Relaxed structures from a DFT study of interstitial H in amorphous In-Zn oxide (In:Zn = 1:3)

They can include metastable forms and reference structures, such as a clean host or a free molecule. Learned potentials proposed many of the starting structures, and made any amorphous part.

A periodic cell (HIn18O81Zn54, charge +1), relaxed in r2SCAN:
154
Lattice="12.3941 0 0 0 12.3941 0 0 0 12.3941" pbc="T T T"
Zn 8.06 9.922 0.018
Zn 9.219 0.74 0.32
Zn 10.508 7.441 0.368
O 9.998 9.292 0.383
Zn 1.375 8.33 0.471
O 8.866 2.869 0.68
Zn 8.92 4.853 0.652
Zn 1.46 12.014 0.803
O 0.727 4.722 0.85
O 8.162 11.641 0.923
O 0.614 1.407 1.148
O 6.961 5.043 1.208
O 5.887 1.839 1.264
O 12.215 11.087 1.348
O 4.59 11.717 1.309
O 6.943 9.075 1.413
Zn 6.477 12.305 1.375
In 6.516 7.085 1.527
O 12.171 7.722 1.5
O 10.105 5.929 1.649
O 3.271 4.472 1.746
Zn 4.131 1.25 1.855
Zn 7.189 3.161 2.031
Zn 3.044 6.643 1.951
O 2.548 8.77 2.001
In 1.482 3.098 2.053
O 10.09 0.909 2.24
Zn 10.287 2.81 2.244
In 11.255 9.515 2.22
In 12.198 5.771 2.439
Zn 3.726 10.284 2.353
Zn 11.877 0.307 2.505
O 2.188 11.592 2.712
O 4.862 6.713 2.773
H 1.467 10.959 2.839
O 11.982 3.527 2.966
Zn 4.767 4.684 2.979
Zn 7.974 9.25 2.98
O 2.864 1.874 3.14
Zn 8.881 12.099 3.106
O 6.982 0.136 3.304
O 8.852 3.619 3.325
O 7.88 7.229 3.303
O 1.648 6.315 3.382
O 9.648 10.224 3.351
In 9.172 5.655 3.641
O 5.992 3.315 3.682
Zn 1.667 8.314 3.71
O 4.64 9.886 4.027
O 12.278 9.036 4.109
O 11.143 5.771 4.341
Zn 4.798 7.883 4.341
Zn 6.046 11.132 4.26
O 12.387 0.15 4.378
Zn 2.055 0.373 4.479
Zn 6.436 1.598 4.478
Zn 3.433 2.996 4.673
O 7.413 9.797 4.833
Zn 11.992 3.936 4.897
O 4.198 4.746 4.95
Zn 8.96 3.023 5.141
Zn 0.231 10.657 5.128
Zn 11.469 7.522 5.231
O 2.972 8.016 5.184
O 1.525 3.825 5.315
Zn 7.695 7.395 5.283
O 9.211 12.352 5.341
In 2.343 5.85 5.375
Zn 6.158 4.312 5.517
In 9.448 10.136 5.513
O 7.984 5.368 5.571
O 2.07 11.075 5.639
O 5.95 0.125 5.732
Zn 3.545 9.851 5.747
O 9.613 7.988 5.764
O 3.217 1.464 5.879
O 10.708 2.816 5.876
O 7.345 2.579 5.985
O 5.904 7.653 6
In 11.106 0.647 6.136
O 0.57 6.894 6.29
O 11.212 10.78 6.502
Zn 7.71 12.223 6.512
Zn 6.457 9.476 6.61
In 1.732 2.558 7.047
O 0.622 0.827 7.093
O 4.881 10.459 7.146
In 4.533 0.366 7.231
O 3.117 6.155 7.359
Zn 5.014 6.631 7.447
O 8.221 9.775 7.414
Zn 1.858 7.838 7.503
Zn 1.721 11.454 7.512
O 5.999 4.881 7.573
In 8.129 5.184 7.684
Zn 7.477 2.021 7.839
Zn 11.891 6.285 7.814
Zn 9.304 8.133 7.76
Zn 10.599 3.295 7.851
O 0.326 3.909 7.977
O 10.279 5.297 8.145
O 2.427 9.482 8.238
O 10.58 1.28 8.29
O 5.626 1.782 8.417
Zn 11.273 10.099 8.377
O 7.737 12.39 8.412
O 11.064 8.16 8.532
O 8.598 3.341 8.627
O 3.025 3.104 8.665
O 3.09 12.342 8.66
Zn 4.339 9.551 8.76
In 2.165 5.125 8.95
O 8.174 6.966 8.871
Zn 12.277 0.564 8.952
O 5.181 7.792 9.047
O 0.408 11.119 8.989
In 5.018 3.728 9.055
O 1.012 6.867 9.05
Zn 8.212 10.523 9.219
Zn 0.065 3.221 9.747
Zn 9.719 0.29 9.787
O 10.069 10.731 9.783
Zn 6.574 0.592 9.907
Zn 9.69 6.128 9.91
Zn 6.922 7.931 10.06
Zn 12.185 7.838 10.171
In 1.866 10.272 10.206
O 0.819 1.531 10.307
O 3.939 5.293 10.279
In 2.907 1.216 10.353
O 6.276 3.466 10.739
O 1.191 4.515 10.68
O 7.299 9.696 10.651
O 8.241 1.108 10.836
In 8.787 3.09 10.785
O 3.857 9.567 10.768
O 5.005 0.448 10.938
In 4.161 7.392 10.906
O 10.985 3.235 11.075
O 8.54 5.144 11.15
O 11.085 6.539 11.167
O 0.449 9.229 11.364
O 10.763 0.186 11.586
Zn 6.552 5.146 11.588
O 2.394 11.817 11.569
Zn 11.945 4.89 11.724
O 6.07 7.003 11.734
Zn 11.025 10.623 11.653
Zn 4.332 11.213 11.806
Zn 11.991 1.61 11.902
Zn 5.319 2.226 11.882
O 3.362 2.556 11.937
In 2.748 4.622 12.06
O 2.74 6.855 12.355

A periodic cell (HIn18O81Zn54, charge +1), relaxed in HSE06:
154
Lattice="12.3941 0 0 0 12.3941 0 0 0 12.3941" pbc="T T T"
Zn 8.054 9.915 0.028
Zn 9.224 0.731 0.32
Zn 10.529 7.448 0.369
O 10.022 9.304 0.376
Zn 1.377 8.324 0.476
Zn 8.919 4.847 0.648
O 8.88 2.87 0.681
O 0.725 4.729 0.848
Zn 1.47 12.03 0.807
O 8.149 11.644 0.912
O 0.621 1.418 1.138
O 6.97 5.046 1.2
O 5.867 1.847 1.274
O 4.593 11.705 1.317
O 6.976 9.032 1.418
Zn 6.476 12.322 1.385
In 6.509 7.068 1.526
O 12.17 7.727 1.515
O 12.292 11.09 1.471
O 10.113 5.926 1.634
O 3.269 4.464 1.718
Zn 4.141 1.219 1.91
Zn 3.047 6.641 1.947
In 1.484 3.105 2.028
Zn 7.181 3.171 2.034
O 2.553 8.762 2.001
O 10.093 0.902 2.245
In 11.263 9.526 2.215
Zn 10.28 2.803 2.258
In 12.206 5.772 2.432
Zn 3.717 10.28 2.377
Zn 11.886 0.331 2.527
O 2.22 11.614 2.738
O 4.867 6.707 2.766
H 1.453 11.029 2.801
O 11.997 3.528 2.954
Zn 4.747 4.676 2.983
Zn 7.985 9.212 2.999
O 2.852 1.903 3.136
Zn 8.883 12.085 3.103
O 6.986 0.137 3.31
O 8.855 3.638 3.325
O 7.876 7.197 3.315
O 9.652 10.206 3.347
O 1.648 6.304 3.381
In 9.19 5.659 3.612
O 5.989 3.316 3.69
Zn 1.661 8.307 3.703
O 4.651 9.883 4.034
O 12.276 9.039 4.104
O 11.143 5.777 4.315
Zn 4.795 7.876 4.343
Zn 6.055 11.135 4.278
O 12.386 0.173 4.402
Zn 2.046 0.372 4.506
Zn 6.461 1.597 4.49
Zn 3.391 3.006 4.687
O 7.42 9.801 4.83
Zn 11.993 3.925 4.882
O 4.184 4.747 4.945
Zn 0.227 10.666 5.116
Zn 8.946 3.107 5.168
Zn 11.469 7.527 5.211
O 2.971 8.013 5.178
O 1.518 3.837 5.345
Zn 7.71 7.353 5.293
In 2.336 5.856 5.376
O 9.215 12.329 5.36
Zn 6.15 4.301 5.525
In 9.447 10.13 5.507
O 8.016 5.331 5.59
O 5.953 0.126 5.749
Zn 3.544 9.856 5.739
O 2.062 11.066 5.655
O 9.611 7.99 5.764
O 3.208 1.466 5.888
O 10.701 2.815 5.866
O 7.345 2.576 5.993
O 5.919 7.631 5.995
In 11.098 0.649 6.141
O 0.562 6.893 6.28
O 11.207 10.776 6.486
Zn 7.713 12.203 6.53
Zn 6.451 9.457 6.596
O 0.618 0.831 7.09
In 1.719 2.558 7.056
O 4.882 10.452 7.145
In 4.537 0.383 7.228
O 3.112 6.165 7.349
O 8.213 9.778 7.403
Zn 5.014 6.626 7.454
Zn 1.855 7.834 7.497
Zn 1.731 11.456 7.526
O 5.999 4.875 7.586
In 8.124 5.176 7.701
Zn 7.468 2.037 7.849
Zn 10.622 3.303 7.84
Zn 11.881 6.297 7.807
Zn 9.3 8.133 7.76
O 0.305 3.88 7.989
O 10.27 5.306 8.138
O 10.59 1.278 8.287
O 2.418 9.475 8.258
O 7.727 0.011 8.425
O 5.613 1.793 8.419
Zn 11.281 10.106 8.354
O 11.059 8.172 8.532
O 3.019 3.154 8.621
O 8.605 3.346 8.636
O 3.102 12.369 8.649
Zn 4.328 9.545 8.757
Zn 12.285 0.558 8.943
In 2.167 5.139 8.939
O 8.169 6.96 8.865
O 1.003 6.857 9.032
O 0.416 11.112 9
In 4.999 3.732 9.057
O 5.176 7.794 9.053
Zn 8.194 10.525 9.207
O 10.056 10.746 9.74
Zn 9.698 0.301 9.765
Zn 0.116 3.213 9.771
Zn 6.568 0.632 9.921
Zn 9.688 6.122 9.904
Zn 6.915 7.924 10.062
Zn 12.183 7.824 10.162
In 1.86 10.254 10.214
O 0.834 1.512 10.304
O 3.923 5.315 10.266
In 2.91 1.185 10.363
O 6.232 3.47 10.735
O 1.196 4.548 10.674
O 7.32 9.681 10.65
O 8.25 1.135 10.833
In 8.83 3.091 10.785
O 3.846 9.556 10.775
O 4.998 0.448 10.949
In 4.167 7.393 10.909
O 11.003 3.23 11.074
O 8.544 5.125 11.142
O 11.076 6.541 11.164
O 0.456 9.212 11.356
O 10.762 0.162 11.584
Zn 6.562 5.136 11.584
Zn 10.964 10.597 11.569
O 2.39 11.8 11.567
Zn 11.947 4.894 11.718
O 6.061 6.991 11.737
Zn 4.329 11.208 11.811
Zn 11.992 1.585 11.888
Zn 5.285 2.238 11.897
O 3.343 2.584 11.872
In 2.748 4.638 12.042
O 2.751 6.856 12.35

A periodic cell (HIn18O81Zn54, net moment 1 μB), relaxed in r2SCAN:
154
Lattice="12.3941 0 0 0 12.3941 0 0 0 12.3941" pbc="T T T"
Zn 8.118 9.924 0.02
Zn 9.258 0.727 0.33
O 10.067 9.342 0.295
Zn 10.408 7.431 0.52
Zn 1.351 8.328 0.487
O 8.758 2.797 0.74
Zn 8.851 4.777 0.711
O 0.717 4.713 0.883
O 8.216 11.63 0.958
Zn 1.598 11.951 0.973
O 0.666 1.398 1.179
O 6.905 4.98 1.249
O 4.817 11.364 1.232
O 5.688 1.713 1.412
O 7.134 8.958 1.417
O 12.286 11.08 1.363
Zn 6.503 12.267 1.38
O 12.162 7.686 1.518
In 6.497 7.035 1.56
O 3.286 4.537 1.721
O 10.109 5.78 1.688
Zn 3.035 6.642 1.966
H 9.498 8.043 2.007
O 2.52 8.75 2.025
Zn 4.012 0.866 2.097
In 1.508 3.105 2.075
Zn 7.107 3.064 2.056
O 10.149 0.886 2.24
In 11.311 9.524 2.228
Zn 10.293 2.781 2.311
Zn 3.691 10.253 2.398
Zn 11.945 0.288 2.513
In 12.202 5.75 2.488
O 2.638 11.921 2.651
O 4.849 6.709 2.801
O 11.989 3.523 3.008
Zn 4.739 4.646 3.001
Zn 8.15 9.098 3.004
Zn 8.899 12.063 3.042
O 7.021 0.12 3.328
O 2.856 2.053 3.253
O 8.843 3.538 3.387
O 1.642 6.305 3.423
O 7.825 7.101 3.385
O 9.71 10.255 3.385
O 5.997 3.316 3.731
In 9.16 5.564 3.714
Zn 1.664 8.32 3.732
O 12.272 9.011 4.134
O 4.667 9.845 4.061
Zn 6.093 11.079 4.231
O 0.021 0.153 4.389
Zn 2.105 0.36 4.41
O 11.13 5.759 4.386
Zn 4.802 7.853 4.378
Zn 6.401 1.573 4.492
Zn 3.431 3.047 4.79
O 7.449 9.731 4.805
Zn 12.001 3.926 4.94
O 4.221 4.791 4.998
Zn 0.265 10.665 5.077
Zn 8.959 2.897 5.187
O 2.964 8.016 5.208
Zn 7.698 7.365 5.349
Zn 11.452 7.524 5.25
O 1.511 3.869 5.42
In 2.335 5.874 5.418
O 9.214 12.364 5.398
In 9.45 10.149 5.541
Zn 6.168 4.303 5.559
O 2.087 11.089 5.638
O 5.933 0.086 5.729
O 7.983 5.342 5.652
Zn 3.549 9.859 5.743
O 9.605 7.988 5.808
O 3.224 1.473 5.944
O 10.716 2.794 5.908
O 7.324 2.534 6.025
O 5.9 7.633 6.045
In 11.126 0.624 6.154
O 0.537 6.902 6.335
O 11.242 10.759 6.495
Zn 7.691 12.253 6.533
Zn 6.452 9.473 6.594
O 0.613 0.802 7.133
In 1.712 2.537 7.093
In 4.525 0.349 7.25
O 4.883 10.447 7.161
O 3.091 6.183 7.403
O 8.202 9.781 7.424
Zn 5.003 6.599 7.484
Zn 1.819 7.85 7.539
Zn 1.708 11.444 7.516
O 5.985 4.852 7.648
In 8.112 5.17 7.759
Zn 9.272 8.14 7.803
Zn 7.439 2.023 7.891
Zn 10.606 3.287 7.885
Zn 11.837 6.324 7.855
O 0.274 3.857 8.033
O 10.259 5.292 8.224
O 2.408 9.493 8.238
O 10.566 1.27 8.31
Zn 11.271 10.093 8.373
O 7.681 12.387 8.439
O 5.589 1.777 8.453
O 11.028 8.163 8.583
O 2.989 3.141 8.673
O 8.584 3.32 8.679
Zn 4.325 9.519 8.746
O 3.077 12.318 8.687
O 8.162 6.966 8.929
Zn 12.257 0.556 8.986
In 2.11 5.128 8.961
O 0.393 11.112 9.018
In 4.971 3.706 9.135
O 0.97 6.884 9.088
O 5.188 7.778 9.066
Zn 8.181 10.534 9.231
Zn 9.702 0.283 9.79
Zn 0.03 3.219 9.826
O 10.051 10.735 9.76
Zn 6.537 0.618 9.961
Zn 9.657 6.125 9.99
Zn 6.902 7.932 10.109
Zn 12.133 7.82 10.24
In 1.868 10.283 10.223
O 0.808 1.524 10.33
O 3.896 5.31 10.284
In 2.889 1.166 10.395
O 1.111 4.577 10.702
O 3.841 9.533 10.735
O 7.29 9.702 10.678
In 8.762 3.06 10.833
O 6.208 3.402 10.836
O 8.235 1.076 10.858
In 4.141 7.382 10.913
O 4.971 0.448 10.982
O 10.953 3.218 11.167
O 8.496 5.108 11.202
O 11.011 6.572 11.28
O 0.442 9.24 11.373
O 10.784 0.177 11.573
Zn 6.499 5.103 11.63
Zn 11.117 10.632 11.603
O 2.403 11.785 11.625
O 3.304 2.631 11.838
Zn 11.881 4.901 11.795
O 6.041 6.971 11.765
Zn 4.375 11.137 11.788
Zn 12.038 1.559 11.957
Zn 5.197 2.198 12.034
In 2.694 4.656 12.06
O 2.709 6.88 12.358

A periodic cell (HIn18O81Zn54, net moment 1 μB), relaxed in HSE06:
154
Lattice="12.3941 0 0 0 12.3941 0 0 0 12.3941" pbc="T T T"
Zn 8.097 9.925 0.03
Zn 9.239 0.723 0.301
Zn 10.468 7.449 0.447
O 10.082 9.342 0.369
Zn 1.356 8.341 0.493
O 8.768 2.836 0.744
Zn 8.84 4.816 0.711
O 0.693 4.754 0.885
O 8.165 11.655 0.938
Zn 1.673 11.973 1.025
O 5.016 10.948 1.1
O 0.687 1.409 1.187
O 6.89 4.975 1.239
O 5.661 1.698 1.394
O 7.269 8.847 1.397
Zn 6.395 12.202 1.394
In 6.488 7.018 1.54
O 12.156 7.707 1.523
O 0.032 11.079 1.543
O 3.273 4.521 1.694
O 10.067 5.866 1.685
Zn 3.021 6.646 1.956
O 2.519 8.764 2.029
Zn 7.1 3.075 2.061
In 1.442 3.154 2.062
O 10.145 0.886 2.213
Zn 4.013 1.156 2.203
In 11.31 9.548 2.224
Zn 10.256 2.783 2.282
Zn 3.764 10.241 2.357
Zn 11.939 0.313 2.533
In 12.163 5.784 2.479
O 2.874 12.036 2.615
O 4.849 6.714 2.778
H 9.665 7.857 2.766
Zn 8.847 12.042 2.913
O 11.943 3.553 2.989
Zn 4.71 4.662 3.004
Zn 8.136 9.1 3.03
O 6.988 0.122 3.319
O 2.747 2.155 3.306
O 8.825 3.53 3.401
O 1.62 6.296 3.411
O 7.838 7.074 3.389
O 9.703 10.292 3.368
O 5.951 3.282 3.717
In 9.157 5.537 3.731
Zn 1.647 8.322 3.713
O 12.264 9.027 4.129
O 4.673 9.844 4.072
Zn 6.086 11.091 4.267
O 0.043 0.191 4.405
Zn 2.125 0.372 4.399
O 11.114 5.767 4.378
Zn 4.787 7.854 4.37
Zn 6.43 1.559 4.528
Zn 3.385 3.097 4.849
O 7.455 9.746 4.806
Zn 11.995 3.932 4.924
O 4.215 4.824 4.988
Zn 0.266 10.689 5.052
Zn 8.98 2.821 5.178
Zn 11.434 7.548 5.224
O 2.949 8.016 5.191
Zn 7.707 7.37 5.348
In 2.312 5.897 5.411
O 1.493 3.9 5.466
Zn 6.175 4.303 5.539
In 9.454 10.182 5.509
O 9.218 12.389 5.468
O 2.089 11.106 5.618
O 7.976 5.359 5.654
Zn 3.539 9.867 5.723
O 5.966 0.081 5.78
O 9.595 8.03 5.809
O 10.731 2.779 5.9
O 3.235 1.489 5.953
O 7.326 2.565 6.021
O 5.901 7.629 6.03
In 11.14 0.623 6.17
O 0.514 6.911 6.313
O 11.244 10.764 6.471
Zn 6.431 9.461 6.583
Zn 7.707 12.172 6.609
O 0.623 0.799 7.14
In 1.698 2.533 7.104
O 4.867 10.446 7.156
In 4.526 0.366 7.254
O 3.078 6.198 7.386
O 8.18 9.835 7.403
Zn 4.999 6.588 7.469
Zn 1.804 7.847 7.519
Zn 1.722 11.443 7.515
O 5.986 4.846 7.649
In 8.107 5.162 7.745
Zn 11.817 6.343 7.833
Zn 9.255 8.171 7.791
Zn 7.433 2.041 7.883
Zn 10.627 3.293 7.877
O 0.26 3.819 8.061
O 10.245 5.298 8.188
O 2.369 9.501 8.216
O 10.59 1.275 8.324
Zn 11.275 10.102 8.343
O 7.705 0.025 8.498
O 5.587 1.781 8.456
O 2.994 3.204 8.608
O 11.015 8.177 8.57
O 8.588 3.33 8.68
Zn 4.283 9.487 8.713
O 3.085 12.344 8.681
In 2.108 5.137 8.946
O 8.154 6.967 8.894
Zn 12.272 0.548 8.989
O 0.393 11.104 9.021
In 4.956 3.709 9.118
O 0.957 6.866 9.056
O 5.178 7.766 9.054
Zn 8.16 10.531 9.234
O 10.037 10.738 9.723
Zn 9.678 0.293 9.768
Zn 0.096 3.185 9.86
Zn 6.542 0.669 9.986
Zn 9.644 6.123 9.953
Zn 6.885 7.914 10.099
Zn 12.139 7.808 10.21
In 1.841 10.263 10.227
O 0.837 1.482 10.348
O 3.88 5.315 10.274
In 2.901 1.097 10.441
O 1.135 4.584 10.7
O 3.784 9.481 10.685
O 7.309 9.671 10.674
In 8.828 3.081 10.826
O 6.168 3.404 10.814
O 8.253 1.128 10.873
In 4.135 7.368 10.903
O 4.973 0.422 10.995
O 10.981 3.198 11.17
O 8.499 5.104 11.188
O 11.016 6.546 11.223
O 0.424 9.221 11.362
Zn 11.018 10.571 11.523
O 10.777 0.131 11.577
Zn 6.504 5.088 11.617
O 2.419 11.738 11.64
Zn 4.399 11.06 11.744
O 3.294 2.626 11.806
Zn 11.891 4.893 11.771
O 6.022 6.952 11.752
Zn 12.052 1.487 11.96
Zn 5.182 2.196 12.008
In 2.705 4.657 12.047
O 2.713 6.878 12.352

A periodic cell (HIn18O81Zn54, charge -1), relaxed in r2SCAN:
154
Lattice="12.3941 0 0 0 12.3941 0 0 0 12.3941" pbc="T T T"
Zn 8.128 9.918 0.04
Zn 9.208 0.793 0.381
Zn 10.543 7.399 0.386
O 10.038 9.244 0.356
Zn 1.386 8.351 0.464
O 8.538 2.727 0.667
Zn 8.881 4.653 0.729
O 0.749 4.627 0.858
O 8.23 11.64 0.961
Zn 1.514 11.86 0.968
O 0.628 1.329 1.183
O 6.923 5.019 1.218
O 4.824 11.35 1.209
O 5.626 1.684 1.386
O 7.15 8.964 1.439
O 12.195 10.961 1.395
Zn 6.512 12.268 1.363
O 10.247 5.73 1.453
In 6.484 7.058 1.547
O 12.258 7.63 1.455
O 3.307 4.513 1.711
Zn 3.064 6.645 1.941
In 1.552 3.024 2.033
Zn 7.037 3.077 1.98
O 2.561 8.743 2.003
Zn 3.99 0.81 2.067
O 10.12 0.973 2.296
In 11.21 9.355 2.309
Zn 3.714 10.243 2.379
Zn 11.873 0.197 2.488
In 12.311 5.731 2.454
Zn 10.401 2.791 2.635
O 2.603 11.882 2.614
O 4.844 6.71 2.798
Zn 4.757 4.653 2.993
H 10.113 7.826 2.99
O 12.132 3.524 3.075
Zn 8.097 9.12 3.07
Zn 8.894 12.101 3.11
O 7.003 0.149 3.307
O 2.87 2.003 3.266
O 8.963 3.851 3.32
In 9.352 5.926 3.423
O 1.712 6.315 3.418
O 7.683 7.124 3.431
O 9.665 10.311 3.411
O 6.06 3.349 3.676
Zn 1.714 8.337 3.72
O 4.672 9.848 4.052
O 12.347 9.027 4.167
Zn 6.066 11.12 4.223
O 11.227 5.761 4.348
O 12.38 0.167 4.368
Zn 2.076 0.354 4.373
Zn 4.849 7.858 4.378
Zn 6.458 1.615 4.469
Zn 3.406 3.037 4.792
O 7.419 9.815 4.856
Zn 12.029 3.982 5
O 4.246 4.759 4.994
Zn 0.241 10.699 5.083
Zn 8.894 3.419 5.205
Zn 11.475 7.537 5.21
O 3.003 8.017 5.216
In 2.364 5.881 5.415
Zn 7.737 7.235 5.396
O 9.192 12.341 5.38
O 1.546 3.885 5.461
Zn 6.149 4.298 5.578
In 9.441 10.131 5.557
O 2.091 11.109 5.616
O 5.888 0.139 5.691
O 8.003 5.268 5.74
Zn 3.552 9.872 5.736
O 9.608 7.956 5.824
O 10.655 2.866 5.88
O 3.201 1.48 5.96
O 7.352 2.572 5.98
In 11.056 0.68 6.114
O 5.935 7.607 6.052
O 0.546 6.891 6.325
O 11.224 10.783 6.497
Zn 7.648 12.241 6.465
Zn 6.47 9.453 6.601
O 0.559 0.817 7.091
In 1.7 2.523 7.108
O 4.896 10.455 7.147
In 4.514 0.358 7.242
O 3.1 6.163 7.402
Zn 4.998 6.61 7.488
Zn 1.824 7.848 7.517
O 8.216 9.737 7.454
Zn 1.688 11.46 7.483
O 5.95 4.86 7.68
Zn 7.45 1.995 7.826
In 8.065 5.174 7.84
Zn 11.829 6.33 7.841
Zn 9.287 8.115 7.819
Zn 10.569 3.292 7.868
O 0.257 3.845 8.033
O 10.247 5.289 8.212
O 2.41 9.497 8.208
O 10.525 1.276 8.311
O 5.589 1.794 8.421
Zn 11.246 10.115 8.376
O 7.603 12.353 8.366
O 11.057 8.175 8.555
O 2.967 3.104 8.707
O 8.548 3.304 8.676
Zn 4.322 9.533 8.732
O 3.049 12.327 8.67
Zn 12.227 0.557 8.942
In 2.09 5.109 8.951
O 8.165 6.974 8.973
O 0.395 11.123 8.978
In 4.951 3.694 9.137
O 0.994 6.882 9.062
O 5.193 7.796 9.057
Zn 8.188 10.562 9.227
Zn 9.738 0.27 9.85
Zn 12.368 3.214 9.827
O 10.055 10.734 9.788
Zn 6.502 0.59 9.907
Zn 9.661 6.083 9.995
Zn 6.904 7.973 10.122
Zn 12.169 7.84 10.199
In 1.855 10.292 10.192
O 0.755 1.508 10.319
O 3.879 5.3 10.271
In 2.839 1.168 10.389
O 1.097 4.549 10.687
O 3.825 9.537 10.716
O 7.287 9.741 10.687
O 8.197 1.026 10.796
In 8.664 3.023 10.816
O 6.181 3.41 10.841
O 4.932 0.449 10.94
In 4.135 7.377 10.886
O 10.904 3.182 11.182
O 8.502 5.078 11.198
O 11.096 6.516 11.16
O 0.455 9.241 11.357
Zn 6.522 5.122 11.628
O 2.368 11.774 11.626
O 10.735 0.164 11.654
O 6.032 6.99 11.745
Zn 11.862 4.85 11.813
Zn 11.079 10.618 11.765
Zn 4.352 11.143 11.771
O 3.255 2.604 11.863
Zn 12.001 1.556 11.964
Zn 5.164 2.184 12.01
In 2.684 4.648 12.05
O 2.725 6.867 12.343

A periodic cell (HIn18O81Zn54, charge -1), relaxed in HSE06:
154
Lattice="12.3941 0 0 0 12.3941 0 0 0 12.3941" pbc="T T T"
Zn 8.124 9.905 0.059
Zn 9.204 0.791 0.364
Zn 10.556 7.413 0.397
O 10.053 9.262 0.355
Zn 1.393 8.341 0.47
O 8.581 2.752 0.687
Zn 8.862 4.688 0.707
O 0.752 4.64 0.86
O 8.211 11.648 0.956
Zn 1.522 11.866 0.981
O 0.64 1.34 1.179
O 6.92 5.022 1.21
O 4.827 11.324 1.202
O 5.62 1.692 1.384
O 12.214 10.975 1.418
Zn 6.488 12.267 1.376
O 10.243 5.733 1.453
O 12.258 7.639 1.47
O 7.188 8.921 1.454
In 6.478 7.046 1.551
O 3.306 4.5 1.693
Zn 3.066 6.636 1.942
In 1.527 3.039 2.033
Zn 7.043 3.086 1.988
O 2.565 8.744 2.007
Zn 3.989 0.839 2.085
O 10.118 0.965 2.284
In 11.225 9.379 2.299
In 12.309 5.739 2.446
Zn 3.72 10.246 2.395
Zn 11.873 0.214 2.494
Zn 10.359 2.797 2.581
O 2.628 11.902 2.621
O 4.848 6.707 2.793
O 12.103 3.531 3.046
Zn 4.744 4.646 2.999
H 10.077 7.856 2.955
Zn 8.878 12.071 3.04
Zn 8.159 9.057 3.077
O 7 0.14 3.315
O 2.842 2.029 3.259
O 8.953 3.85 3.336
In 9.355 5.903 3.406
O 1.708 6.301 3.417
O 7.688 7.074 3.432
O 9.683 10.318 3.412
O 6.048 3.333 3.684
Zn 1.706 8.324 3.714
O 4.678 9.85 4.065
O 12.343 9.033 4.152
O 11.218 5.773 4.32
Zn 6.093 11.105 4.254
O 12.377 0.174 4.377
Zn 2.067 0.355 4.381
Zn 4.839 7.856 4.382
Zn 6.49 1.6 4.493
Zn 3.377 3.042 4.798
O 7.436 9.784 4.848
Zn 12.016 3.972 4.969
O 4.232 4.759 4.991
Zn 0.237 10.701 5.081
Zn 8.896 3.426 5.222
Zn 11.467 7.547 5.19
O 2.994 8.012 5.213
In 2.353 5.882 5.415
Zn 7.739 7.22 5.391
O 9.197 12.33 5.432
O 1.53 3.892 5.468
In 9.444 10.141 5.546
Zn 6.148 4.292 5.578
O 2.084 11.104 5.624
O 5.917 0.124 5.729
Zn 3.551 9.875 5.733
O 7.998 5.264 5.769
O 9.603 7.971 5.819
O 10.659 2.858 5.876
O 3.198 1.481 5.963
O 7.35 2.579 5.992
In 11.057 0.677 6.123
O 5.935 7.594 6.051
O 0.534 6.892 6.31
O 11.224 10.774 6.492
Zn 7.664 12.2 6.529
Zn 6.466 9.435 6.593
O 0.561 0.824 7.086
In 1.691 2.529 7.105
In 4.517 0.374 7.237
O 4.894 10.446 7.151
O 3.09 6.172 7.392
O 8.208 9.763 7.448
Zn 4.996 6.6 7.494
Zn 1.819 7.842 7.508
Zn 1.699 11.466 7.493
O 5.949 4.853 7.701
Zn 7.44 2.017 7.838
Zn 11.821 6.343 7.832
Zn 9.28 8.125 7.806
Zn 10.591 3.301 7.859
In 8.059 5.167 7.854
O 0.25 3.827 8.044
O 10.24 5.298 8.204
O 2.398 9.491 8.221
O 10.545 1.281 8.316
O 5.582 1.794 8.428
Zn 11.252 10.125 8.371
O 7.636 12.38 8.421
O 11.046 8.186 8.556
O 2.968 3.16 8.652
O 8.557 3.313 8.687
Zn 4.308 9.519 8.729
O 3.062 12.353 8.659
Zn 12.243 0.557 8.939
In 2.095 5.122 8.947
O 0.981 6.871 9.044
O 8.16 6.974 8.956
O 0.405 11.122 8.989
In 4.934 3.693 9.138
O 5.182 7.788 9.067
Zn 8.19 10.548 9.239
Zn 9.709 0.287 9.825
Zn 0.031 3.207 9.846
O 10.057 10.75 9.78
Zn 6.506 0.629 9.931
Zn 9.664 6.092 9.98
Zn 6.894 7.958 10.124
Zn 12.164 7.828 10.19
In 1.849 10.27 10.198
O 0.781 1.494 10.32
O 3.867 5.312 10.271
In 2.848 1.123 10.41
O 1.111 4.574 10.688
O 3.811 9.517 10.718
O 7.303 9.717 10.695
O 8.205 1.07 10.821
In 8.724 3.039 10.818
O 6.149 3.415 10.832
In 4.137 7.371 10.894
O 4.93 0.437 10.95
O 10.927 3.192 11.177
O 8.495 5.076 11.177
O 11.082 6.525 11.165
O 0.467 9.22 11.35
O 10.731 0.172 11.637
Zn 6.517 5.113 11.622
O 2.366 11.75 11.625
Zn 11.044 10.623 11.716
O 3.254 2.612 11.812
Zn 11.872 4.864 11.806
O 6.021 6.982 11.754
Zn 4.352 11.122 11.773
Zn 12.012 1.539 11.955
Zn 5.15 2.187 12.008
In 2.688 4.648 12.044
O 2.735 6.861 12.346
